Relaxed point defects in Sc3InS6 (C2/c)

Each is one defect in a periodic cell, named by the atoms that it adds and removes. Nearby atoms may have rearranged, and its site needn't be the most stable one. Unless it was free, the lattice is the bulk crystal's, which may come from another functional.

Sc in place of one S atom (In6S35Sc19, charge +4, atomic moments summing to 0.5 μB), relaxed in r2SCAN:
60
Lattice="-0.063 0 -10.5999 -0.0315 11.106 -5.3 11.1379 0 -5.2363" pbc="T T T"
Sc 8.31 6.519 -17.166
S 10.108 8.336 -17.229
Sc 8.325 10.165 -17.192
S 10.102 4.61 -17.084
S 6.517 8.34 -17.136
S 0.836 10.198 -14.652
S 8.333 6.531 -14.591
In 2.759 8.206 -14.618
Sc 6.46 8.251 -14.56
In 10.212 8.314 -14.556
S 8.279 10.102 -14.599
Sc 10.026 0.969 -14.55
S 8.375 2.848 -14.513
Sc 10.148 4.69 -14.508
S 4.592 6.475 -14.504
S 4.547 10.268 -14.516
S 10.121 1.006 -11.983
S 6.38 8.36 -11.974
S 2.593 0.934 -11.898
Sc 8.3 2.831 -11.924
Sc 0.797 2.868 -11.935
S 2.761 4.585 -11.921
S 10.189 4.628 -11.944
Sc 4.582 6.52 -11.912
S 2.815 8.369 -11.917
Sc 4.628 10.163 -11.882
S 6.546 0.959 -11.834
S 6.428 4.645 -11.812
S 10.223 8.297 -11.805
In 4.649 2.798 -11.743
Sc 2.606 0.849 -9.318
Sc 6.671 0.814 -9.321
S 0.891 2.735 -9.305
S 8.139 2.839 -9.319
Sc 6.632 4.878 -9.312
S 4.658 6.531 -9.324
Sc 2.75 8.285 -9.284
S 4.522 10.17 -9.341
S 0.882 6.499 -9.206
S 8.362 6.586 -9.167
Sc 10.205 8.295 -9.213
In 6.451 8.41 -9.223
S 8.404 10.136 -9.161
S 0.956 10.151 -9.241
S 6.321 1.097 -6.809
S 6.506 4.639 -6.759
S 2.886 1.097 -6.678
S 2.651 8.36 -6.664
Sc 0.781 10.13 -6.706
In 8.334 2.777 -6.633
Sc 0.911 6.487 -6.62
S 10.228 0.998 -6.501
In 0.803 2.809 -6.458
S 2.72 4.551 -6.489
Sc 4.706 2.962 -6.245
S 0.93 6.507 -4.023
Sc 2.754 0.896 -3.927
S 0.993 2.744 -3.868
Sc 2.734 4.641 -3.875
S 4.543 2.744 -3.831

In in place of one S atom (In7S35Sc18, charge +1), loosely relaxed in r2SCAN:
60
Lattice="-0.063 0 -10.5999 -0.0315 11.106 -5.3 11.1379 0 -5.2363" pbc="T T T"
Sc 8.241 10.14 -17.256
Sc 8.342 6.522 -17.152
S 10.092 8.368 -17.193
S 10.122 4.58 -17.06
S 6.511 8.281 -17.116
S 8.214 10.186 -14.651
S 8.369 6.547 -14.569
Sc 6.449 8.332 -14.577
In 2.748 8.417 -14.605
S 0.797 10.157 -14.648
Sc 10.13 0.905 -14.516
S 8.372 2.805 -14.466
Sc 10.155 4.643 -14.509
S 4.558 6.539 -14.502
In 10.103 8.434 -14.494
S 4.619 10.192 -14.483
S 2.663 1.01 -12.001
S 10.098 0.964 -11.965
In 4.63 2.732 -11.957
S 2.818 4.595 -12.002
Sc 4.718 6.561 -12.007
S 6.401 8.382 -12.043
Sc 0.86 2.829 -11.93
Sc 8.355 2.813 -11.91
S 10.253 4.584 -11.925
Sc 4.613 10.176 -11.882
S 6.521 1.01 -11.807
S 2.872 8.273 -11.813
S 10.251 8.366 -11.814
S 6.43 4.629 -11.729
S 4.468 10.268 -9.357
S 8.357 2.689 -9.272
S 0.837 2.835 -9.333
Sc 2.679 8.521 -9.287
Sc 6.489 0.913 -9.249
S 4.748 2.885 -9.179
Sc 6.797 4.566 -9.203
In 3.4 5.309 -9.2
S 0.837 6.585 -9.19
In 6.158 7.949 -9.179
Sc 10.148 8.325 -9.189
S 8.374 10.1 -9.168
S 0.894 10.222 -9.194
S 8.487 6.41 -9.089
S 6.443 0.985 -6.679
In 0.889 2.72 -6.653
S 6.549 4.619 -6.678
S 2.711 8.333 -6.73
S 2.836 1.033 -6.556
Sc 4.687 2.81 -6.562
S 2.749 4.62 -6.58
Sc 0.855 6.56 -6.602
Sc 0.912 10.203 -6.595
S 10.291 0.979 -6.48
In 8.366 2.744 -6.543
Sc 2.773 1.02 -3.986
S 4.579 2.855 -4.006
Sc 2.766 4.666 -3.965
S 1.021 6.591 -4.046
S 0.989 2.875 -3.948

In in place of one S atom (In7S35Sc18, charge +3), relaxed in r2SCAN:
60
Lattice="-0.063 0 -10.5999 -0.0315 11.106 -5.3 11.1379 0 -5.2363" pbc="T T T"
Sc 8.299 6.483 -17.168
S 6.498 8.3 -17.158
S 10.087 8.295 -17.227
Sc 8.308 10.105 -17.204
S 10.078 4.578 -17.093
S 0.799 10.151 -14.661
S 8.334 6.516 -14.594
Sc 6.408 8.234 -14.555
In 2.715 8.363 -14.587
S 8.261 10.069 -14.606
Sc 10.141 0.895 -14.513
S 8.385 2.766 -14.483
Sc 10.106 4.647 -14.505
S 4.512 6.489 -14.485
In 10.207 8.307 -14.542
S 4.655 10.156 -14.492
In 4.658 2.622 -12.09
S 2.653 0.994 -11.986
Sc 0.776 2.792 -11.967
S 10.083 0.953 -11.941
Sc 8.306 2.805 -11.891
S 2.791 4.509 -11.904
S 10.183 4.573 -11.922
Sc 4.572 6.519 -11.916
S 2.773 8.317 -11.878
S 6.346 8.319 -11.932
Sc 4.546 10.154 -11.919
S 6.506 0.927 -11.765
S 6.329 4.517 -11.774
S 10.244 8.314 -11.832
S 0.842 2.825 -9.316
S 8.103 2.777 -9.275
Sc 6.595 4.802 -9.264
S 4.598 6.457 -9.324
Sc 2.725 8.293 -9.265
S 4.522 10.13 -9.346
Sc 6.626 0.723 -9.242
In 3.36 3.589 -9.203
S 0.87 6.466 -9.203
S 8.296 6.565 -9.182
Sc 10.225 8.311 -9.228
In 6.45 8.406 -9.236
S 0.938 10.133 -9.215
S 8.41 10.14 -9.155
S 6.353 1.009 -6.74
S 6.484 4.609 -6.721
S 2.668 8.311 -6.671
S 2.854 1.064 -6.568
In 8.322 2.743 -6.587
Sc 0.87 6.498 -6.621
Sc 0.887 10.149 -6.631
S 10.243 0.955 -6.479
In 0.801 2.707 -6.498
S 2.697 4.549 -6.537
Sc 4.685 2.853 -6.378
Sc 2.724 0.908 -3.968
S 4.545 2.797 -3.975
S 0.942 6.509 -4.039
S 0.967 2.788 -3.902
Sc 2.712 4.665 -3.919

In in place of one S atom (In7S35Sc18, charge +5), loosely relaxed in r2SCAN:
60
Lattice="-0.063 0 -10.5999 -0.0315 11.106 -5.3 11.1379 0 -5.2363" pbc="T T T"
Sc 8.313 6.467 -17.155
S 6.504 8.278 -17.178
S 10.101 8.285 -17.194
Sc 8.317 10.092 -17.196
S 10.085 4.558 -17.084
S 8.365 6.539 -14.578
Sc 6.399 8.222 -14.583
In 2.731 8.347 -14.572
S 8.244 10.069 -14.591
S 0.845 10.16 -14.64
Sc 10.163 0.87 -14.501
S 8.381 2.722 -14.481
Sc 10.033 4.601 -14.499
S 4.53 6.458 -14.495
In 10.14 8.417 -14.516
S 4.654 10.129 -14.488
In 4.664 2.538 -12.108
S 2.663 0.971 -12.005
Sc 0.757 2.742 -12.007
S 10.113 0.911 -11.936
Sc 8.331 2.75 -11.883
S 2.808 4.466 -11.896
S 10.206 4.528 -11.929
Sc 4.619 6.492 -11.944
S 2.796 8.257 -11.851
S 6.359 8.276 -11.903
Sc 4.545 10.117 -11.922
S 6.517 0.881 -11.766
S 10.245 8.317 -11.818
S 6.311 4.431 -11.749
S 8.132 2.731 -9.278
S 0.923 2.844 -9.339
In 2.568 4.734 -9.305
Sc 6.737 4.802 -9.292
S 4.54 6.281 -9.313
S 4.555 10.111 -9.324
Sc 6.626 0.696 -9.244
S 0.838 6.49 -9.187
S 8.306 6.632 -9.186
Sc 2.766 8.34 -9.242
Sc 10.276 8.335 -9.182
In 6.539 8.517 -9.246
S 0.953 10.11 -9.206
S 8.462 10.167 -9.154
S 6.487 4.562 -6.777
S 6.357 0.977 -6.742
S 2.681 8.255 -6.663
S 2.874 1.03 -6.563
In 8.333 2.71 -6.588
S 2.72 4.51 -6.644
Sc 0.818 6.506 -6.561
Sc 0.93 10.122 -6.606
S 10.26 0.919 -6.469
In 0.823 2.649 -6.524
Sc 4.708 2.799 -6.342
Sc 2.72 0.912 -3.984
S 4.543 2.812 -3.967
S 0.95 6.485 -4.014
S 0.986 2.8 -3.926
Sc 2.726 4.672 -3.943

In in place of one S atom (In7S35Sc18, charge +2, atomic moments summing to 0.7 μB), relaxed in r2SCAN:
60
Lattice="-0.063 0 -10.5999 -0.0315 11.106 -5.3 11.1379 0 -5.2363" pbc="T T T"
Sc 8.302 6.482 -17.173
S 6.514 8.304 -17.153
S 10.112 8.273 -17.224
Sc 8.347 10.102 -17.191
S 10.06 4.572 -17.105
S 0.792 10.15 -14.67
S 8.336 6.509 -14.6
Sc 6.411 8.237 -14.554
In 2.708 8.366 -14.591
S 8.26 10.069 -14.594
Sc 10.146 0.904 -14.525
S 8.388 2.771 -14.495
Sc 10.125 4.638 -14.521
S 4.511 6.503 -14.49
In 10.208 8.29 -14.538
S 4.653 10.153 -14.501
S 2.552 0.937 -12.027
S 10.11 0.965 -11.958
Sc 0.78 2.779 -11.972
In 4.643 2.59 -11.881
Sc 8.293 2.803 -11.907
S 2.708 4.581 -11.894
S 10.199 4.568 -11.943
Sc 4.572 6.488 -11.922
S 2.782 8.328 -11.886
S 6.34 8.327 -11.935
Sc 4.55 10.164 -11.919
S 6.603 0.882 -11.822
S 6.385 4.574 -11.793
S 10.22 8.284 -11.833
Sc 6.614 0.732 -9.296
S 0.853 2.814 -9.321
S 8.099 2.778 -9.293
Sc 6.606 4.809 -9.292
S 4.617 6.48 -9.325
Sc 2.725 8.292 -9.273
S 4.516 10.135 -9.35
In 3.41 3.584 -9.237
S 0.882 6.456 -9.2
S 8.305 6.571 -9.178
Sc 10.23 8.308 -9.233
In 6.451 8.42 -9.235
S 0.92 10.112 -9.235
S 8.422 10.134 -9.151
S 6.327 1.035 -6.777
S 6.485 4.611 -6.733
S 2.662 8.313 -6.678
Sc 0.856 10.14 -6.652
S 2.868 1.077 -6.564
In 8.31 2.738 -6.596
Sc 0.875 6.49 -6.614
S 10.212 0.95 -6.487
In 0.825 2.718 -6.516
S 2.7 4.569 -6.484
Sc 4.672 2.879 -6.296
Sc 2.704 0.914 -3.958
S 0.938 6.518 -4.039
S 0.95 2.794 -3.905
S 4.52 2.783 -3.876
Sc 2.71 4.653 -3.866

In in place of one S atom (In7S35Sc18, charge +4, atomic moments summing to 0.6 μB), relaxed in r2SCAN:
60
Lattice="-0.063 0 -10.5999 -0.0315 11.106 -5.3 11.1379 0 -5.2363" pbc="T T T"
Sc 8.312 6.469 -17.166
S 6.508 8.28 -17.165
S 10.104 8.283 -17.202
Sc 8.31 10.091 -17.197
S 10.081 4.559 -17.091
S 0.816 10.151 -14.655
S 8.386 6.531 -14.585
Sc 6.412 8.232 -14.571
In 2.73 8.359 -14.579
S 8.266 10.063 -14.599
Sc 10.138 0.885 -14.518
S 8.358 2.74 -14.484
Sc 10.072 4.592 -14.505
S 4.531 6.476 -14.492
In 10.197 8.344 -14.533
S 4.659 10.139 -14.495
In 4.632 2.576 -12.094
S 2.649 0.97 -11.999
Sc 0.758 2.746 -11.98
S 10.08 0.92 -11.944
Sc 8.307 2.769 -11.89
S 2.79 4.496 -11.915
S 10.193 4.538 -11.927
Sc 4.61 6.526 -11.943
S 2.791 8.292 -11.867
S 6.366 8.315 -11.931
Sc 4.548 10.146 -11.926
S 6.499 0.9 -11.766
S 6.297 4.463 -11.752
S 10.256 8.291 -11.838
S 0.835 2.795 -9.323
S 8.118 2.751 -9.278
Sc 6.681 4.807 -9.281
S 4.638 6.458 -9.326
Sc 2.767 8.321 -9.251
S 4.542 10.136 -9.34
Sc 6.635 0.7 -9.248
In 2.845 4.471 -9.226
S 0.971 6.365 -9.18
S 8.322 6.593 -9.185
Sc 10.26 8.317 -9.197
In 6.502 8.464 -9.248
S 0.947 10.092 -9.215
S 8.437 10.138 -9.153
S 6.336 1.009 -6.754
S 6.479 4.582 -6.758
S 2.681 8.281 -6.664
S 2.848 1.044 -6.57
In 8.321 2.722 -6.588
Sc 0.856 6.488 -6.573
Sc 0.907 10.122 -6.617
S 10.238 0.92 -6.487
In 0.797 2.657 -6.513
S 2.69 4.541 -6.518
Sc 4.661 2.834 -6.379
Sc 2.724 0.909 -3.982
S 4.542 2.796 -3.981
S 0.952 6.503 -4.012
S 0.972 2.782 -3.911
Sc 2.714 4.664 -3.911

One interstitial In atom (In13S72Sc36, charge +3), relaxed in r2SCAN:
121
Lattice="7.4147 11.106 -5.2575 7.4777 -11.106 5.3424 -3.7861 -11.106 -10.6212" pbc="T T T"
S 4.501 -0.98 -14.655
S 6.468 -6.498 -11.957
S 2.646 -2.768 -11.978
In 8.302 -8.337 -11.872
In 0.855 -8.22 -11.907
Sc 4.615 -8.228 -11.935
S 2.71 -6.488 -11.858
Sc 0.858 -4.589 -11.912
In 4.576 2.75 -11.892
S 6.517 -2.756 -11.814
S 0.933 -12.083 -9.283
S 4.529 -12.079 -9.323
S 4.535 -8.304 -9.341
Sc 2.744 -6.46 -9.261
S 0.917 -4.581 -9.337
S 8.364 -4.565 -9.301
In 2.728 -2.729 -9.289
S 8.252 -0.96 -9.319
Sc 6.444 4.614 -9.253
Sc 2.788 -13.965 -9.186
In 6.468 -13.849 -9.204
S 8.387 -12.072 -9.16
Sc 2.804 -10.117 -9.199
Sc 10.171 -10.148 -9.202
S 0.975 -8.326 -9.237
S 8.404 -8.305 -9.189
Sc 10.188 -6.461 -9.197
S 4.559 -4.567 -9.179
Sc 6.46 -2.821 -9.235
S 4.668 -0.961 -9.155
Sc 6.46 0.964 -9.241
S 4.667 2.787 -9.183
In -1.112 -13.912 -9.125
S 2.655 -13.858 -6.668
S 2.676 -10.128 -6.681
S 2.806 -6.519 -6.681
S 6.41 -2.762 -6.663
S 6.407 0.963 -6.656
S 6.523 4.579 -6.653
Sc 4.574 -19.335 -6.564
S 6.477 -17.59 -6.635
Sc 0.893 -15.72 -6.611
Sc 0.879 -12.007 -6.58
Sc 8.331 -12.03 -6.58
S -0.897 -10.129 -6.562
S 10.133 -10.124 -6.647
Sc 0.884 -8.262 -6.617
In 4.633 -8.347 -6.579
Sc 8.34 -8.274 -6.578
S -1.009 -6.518 -6.571
S 10.239 -6.512 -6.631
Sc 4.621 -4.635 -6.605
S 2.852 -2.766 -6.552
Sc 4.631 -0.92 -6.636
In 8.357 2.731 -6.598
Sc 4.628 2.816 -6.596
S 6.562 8.283 -6.557
S 2.718 -17.606 -6.544
S 6.548 -13.878 -6.538
S 6.538 -10.115 -6.514
S 6.449 -6.499 -6.517
S 10.276 -2.781 -6.5
S 2.836 0.963 -6.537
In 6.624 -2.806 -4.098
S 4.558 -19.422 -4.008
S 8.286 -12.073 -4.01
S 0.83 -8.311 -4.023
S 8.274 -8.318 -3.978
S 12.123 -4.59 -3.97
S 4.713 -4.533 -4.013
Sc 2.722 -2.871 -4.034
S 12.012 -0.965 -3.973
Sc 2.705 0.974 -4.018
S 4.536 2.767 -3.975
S 8.34 6.47 -3.999
S 4.59 -15.68 -3.883
Sc 6.491 -13.916 -3.933
In 2.776 -13.832 -3.921
S 4.697 -12.071 -3.862
Sc 6.49 -10.162 -3.941
S 4.704 -8.314 -3.895
Sc 6.487 -6.493 -3.935
S 0.881 -4.602 -3.881
S 8.374 -4.636 -3.853
Sc 10.246 -2.823 -3.919
S 0.978 -0.981 -3.893
S 4.573 -0.984 -3.934
Sc 10.232 0.952 -3.93
S 8.431 2.783 -3.879
Sc 10.225 4.62 -3.928
S 4.585 6.513 -3.877
Sc 6.465 8.288 -3.941
S 8.422 -0.98 -3.819
S 6.447 -10.129 -1.361
S 2.795 0.914 -1.388
Sc 4.648 -15.728 -1.303
S 6.439 -13.893 -1.34
Sc 4.657 -12.052 -1.292
In 8.348 -8.37 -1.306
Sc 4.658 -8.284 -1.303
S 6.541 -6.495 -1.345
Sc 0.893 -4.696 -1.307
Sc 8.398 -4.693 -1.29
S 10.146 -2.822 -1.3
S 2.736 -2.723 -1.339
S 6.556 -2.723 -1.257
In 4.647 -0.966 -1.298
Sc 0.801 -0.941 -1.338
Sc 8.49 -0.941 -1.258
S 10.152 0.992 -1.344
S 2.863 -10.128 -1.23
S 2.754 -6.505 -1.243
S 10.177 -6.538 -1.188
S 6.498 0.915 -1.209
In 6.516 -13.855 1.322
S 4.59 -8.311 1.309
S 8.411 -4.597 1.285
Sc 10.251 -6.486 1.398
S 4.587 -4.535 1.418
S 8.452 -8.316 1.457
S 6.615 -10.116 4.09

One In vacancy (In11S72Sc36, charge -3), relaxed in r2SCAN:
119
Lattice="7.4147 11.106 -5.2575 7.4777 -11.106 5.3424 -3.7861 -11.106 -10.6212" pbc="T T T"
S 4.489 -0.968 -14.632
S 6.47 -6.506 -11.979
S 2.646 -2.777 -11.986
Sc 4.593 -8.254 -11.901
Sc 0.856 -4.598 -11.913
In 4.612 2.76 -11.93
In 8.298 -8.33 -11.843
S 2.68 -6.501 -11.847
S 6.555 -2.757 -11.823
S 8.293 -4.662 -9.353
S 0.916 -4.546 -9.354
S 4.515 -12.055 -9.34
Sc 2.727 -10.14 -9.258
S 4.514 -8.292 -9.302
Sc 2.743 -6.428 -9.257
In 2.734 -2.72 -9.258
S 8.218 -0.897 -9.294
Sc 6.475 0.893 -9.271
Sc 2.697 -13.907 -9.216
In -0.972 -13.816 -9.226
In 6.447 -13.837 -9.246
S 8.389 -12.065 -9.155
S 0.935 -12.031 -9.161
Sc 10.181 -10.126 -9.216
S 0.959 -8.285 -9.222
S 8.416 -8.304 -9.173
Sc 10.185 -6.316 -9.215
S 4.561 -4.544 -9.166
Sc 6.633 -2.807 -9.214
S 4.668 2.799 -9.203
Sc 6.438 4.634 -9.247
S 4.678 -1.008 -9.149
S 6.52 -17.616 -6.663
S 2.703 -13.903 -6.739
S 2.695 -10.088 -6.695
S 2.802 -6.505 -6.677
S 6.384 0.984 -6.67
S 6.51 4.595 -6.651
Sc 4.609 -19.371 -6.57
S 2.719 -17.623 -6.555
Sc 0.952 -15.674 -6.575
S 6.547 -13.882 -6.579
Sc 8.333 -12.044 -6.574
S -0.9 -10.108 -6.574
S 10.127 -10.13 -6.65
In 4.627 -8.358 -6.591
Sc 0.871 -8.26 -6.609
Sc 8.349 -8.273 -6.583
S 10.248 -6.529 -6.627
Sc 4.617 -4.604 -6.605
S 6.404 -2.774 -6.598
Sc 4.617 -0.944 -6.604
In 8.324 2.745 -6.589
Sc 4.608 2.829 -6.627
Sc 1 -12.091 -6.519
S 6.56 -10.121 -6.504
S -0.99 -6.496 -6.54
S 6.437 -6.509 -6.515
S 2.826 -2.779 -6.534
S 2.823 0.977 -6.528
S 6.551 8.33 -6.547
S 10.245 -2.809 -6.442
S 4.538 -19.411 -4.007
Sc 6.321 -13.915 -3.96
S 8.269 -12.111 -4.026
S 0.817 -8.302 -4.015
S 8.277 -8.311 -3.971
S 4.674 -4.579 -4.012
S 12.132 -4.578 -3.954
Sc 10.248 -2.81 -3.964
S 4.554 -0.954 -4.022
S 12.014 -0.934 -4.016
Sc 2.769 0.962 -3.961
S 4.549 2.802 -4.003
S 8.389 6.547 -3.997
S 4.73 -12.008 -3.881
Sc 6.469 -10.216 -3.908
S 4.712 -8.303 -3.889
Sc 6.505 -6.484 -3.934
S 0.863 -4.563 -3.895
Sc 2.777 -2.817 -3.95
In 6.504 -2.73 -3.931
S 0.984 -0.96 -3.885
Sc 10.228 0.956 -3.919
S 8.434 2.8 -3.881
Sc 10.218 4.65 -3.916
S 4.588 6.519 -3.888
Sc 6.475 8.298 -3.945
S 4.666 -15.773 -3.826
S 8.316 -4.583 -3.847
S 8.432 -0.95 -3.838
S 6.397 -13.865 -1.352
Sc 4.532 -12.106 -1.399
S 6.536 -6.493 -1.352
S 2.712 0.982 -1.392
Sc 4.587 -15.683 -1.346
S 6.431 -10.116 -1.342
In 8.34 -8.373 -1.285
Sc 4.655 -8.276 -1.3
Sc 0.922 -4.61 -1.318
Sc 8.362 -4.598 -1.277
S 2.701 -2.773 -1.349
S 6.581 -2.765 -1.256
S 10.149 -2.771 -1.3
Sc 0.917 -0.939 -1.317
Sc 8.368 -0.938 -1.278
S 10.16 0.991 -1.348
In 4.648 2.755 -1.294
S 2.842 -10.099 -1.225
S 2.733 -6.511 -1.243
S 10.166 -6.523 -1.199
S 6.58 0.996 -1.211
In 6.505 -13.825 1.31
S 4.582 -8.295 1.305
S 8.417 -4.583 1.294
S 8.461 -8.31 1.43
Sc 10.236 -6.471 1.375
S 4.6 -4.576 1.398
S 6.612 -10.122 4.09
